Relaxed structures: Pm-3m RuAl(100) on Fm-3m NaBr(100)

2 cells of RuAl(100) on 1 of NaBr(100), with [01-1] along [011]; the film is strained by −1.1% and −1.1% in the plane and +1.3% along its normal. The learned potential PET-MAD placed the film on the substrate, for up to three pairs of terminations. DFT then relaxed up to 6 Å on each side of the interface, with the rest of the substrate held and the rest of the film rigid, and the same atoms of each slab alone.

The interface (8 Al, 7 Br, 7 Na and 8 Ru atoms), relaxed in r2SCAN+rVV10:
30
Lattice="4.165 0 0 0 4.165 0 0 0 44.8" pbc="T T F"
Br 2.084 2.077 7.174
Na 0.003 4.162 7.303
Na 2.091 2.085 10.165
Br 0 4.162 10.202
Na 0 0 13.134
Br 2.083 2.083 13.134
Br 0 0 16.079
Na 2.083 2.083 16.079
Na 0 0 19.025
Br 2.083 2.083 19.025
Br 0.008 4.149 21.947
Na 2.091 2.066 21.953
Br 2.1 2.054 24.905
Na 0.025 4.14 24.86
Ru 3.062 1.057 27.45
Ru 1.115 3.002 27.448
Al 1.01 0.95 28.9
Al 3.166 3.107 28.9
Ru 3.113 1.003 30.362
Ru 1.062 3.054 30.362
Al 1.039 0.979 31.879
Al 3.137 3.077 31.879
Ru 3.129 0.987 33.369
Ru 1.047 3.069 33.369
Al 1.047 0.986 34.837
Al 3.129 3.068 34.837
Ru 3.129 0.984 36.391
Ru 1.046 3.067 36.391
Al 1.047 0.987 37.687
Al 3.13 3.07 37.687

The strained slab of Pm-3m RuAl(100) alone (8 Al and 8 Ru atoms), relaxed in r2SCAN+rVV10:
16
Lattice="4.165 0 0 0 4.165 0 0 0 24" pbc="T T F"
Ru 2.833 0.982 6.882
Ru 1.337 3.066 6.882
Al 0.913 0.983 8.373
Al 3.257 3.065 8.373
Ru 3.073 0.983 9.809
Ru 1.097 3.065 9.809
Al 1.018 0.982 11.327
Al 3.152 3.065 11.327
Ru 3.126 0.982 12.808
Ru 1.044 3.065 12.808
Al 1.044 0.982 14.275
Al 3.126 3.064 14.275
Ru 3.126 0.98 15.829
Ru 1.043 3.062 15.829
Al 1.044 0.983 17.125
Al 3.127 3.065 17.125

The interface (8 Al, 7 Br, 7 Na and 8 Ru atoms), relaxed in r2SCAN+rVV10:
30
Lattice="4.165 0 0 0 4.165 0 0 0 44.8" pbc="T T F"
Br 2.084 2.077 6.895
Na 0.003 4.162 7.024
Na 2.091 2.085 9.886
Br 0 4.162 9.923
Na 0 0 12.856
Br 2.083 2.083 12.856
Br 0 0 15.801
Na 2.083 2.083 15.801
Na 0 0 18.746
Br 2.083 2.083 18.746
Br 0.005 0.001 21.669
Na 2.088 2.083 21.681
Na 0.006 0.001 24.576
Br 2.091 2.083 24.636
Al 2.126 2.072 27.871
Al 0.044 4.155 27.939
Ru 0.044 2.072 29.146
Ru 2.127 4.155 29.146
Al 2.126 2.072 30.71
Al 0.044 4.155 30.721
Ru 0.044 2.072 32.218
Ru 2.127 4.155 32.218
Al 2.127 2.072 33.704
Al 0.044 4.155 33.704
Ru 0.046 2.072 35.207
Ru 2.128 4.155 35.207
Al 2.129 2.072 36.692
Al 0.046 4.154 36.692
Ru 0.047 2.072 38.113
Ru 2.13 4.155 38.113

The strained slab of Pm-3m RuAl(100) alone (8 Al and 8 Ru atoms), relaxed in r2SCAN+rVV10:
16
Lattice="4.165 0 0 0 4.165 0 0 0 24" pbc="T T F"
Al 2.129 2.072 6.904
Al 0.046 4.154 6.904
Ru 0.046 2.072 8.137
Ru 2.129 4.154 8.137
Al 2.129 2.072 9.71
Al 0.046 4.154 9.71
Ru 0.046 2.072 11.212
Ru 2.129 4.154 11.212
Al 2.128 2.072 12.698
Al 0.046 4.154 12.698
Ru 0.048 2.072 14.201
Ru 2.13 4.154 14.201
Al 2.13 2.071 15.686
Al 0.048 4.154 15.686
Ru 0.049 2.072 17.107
Ru 2.131 4.154 17.107
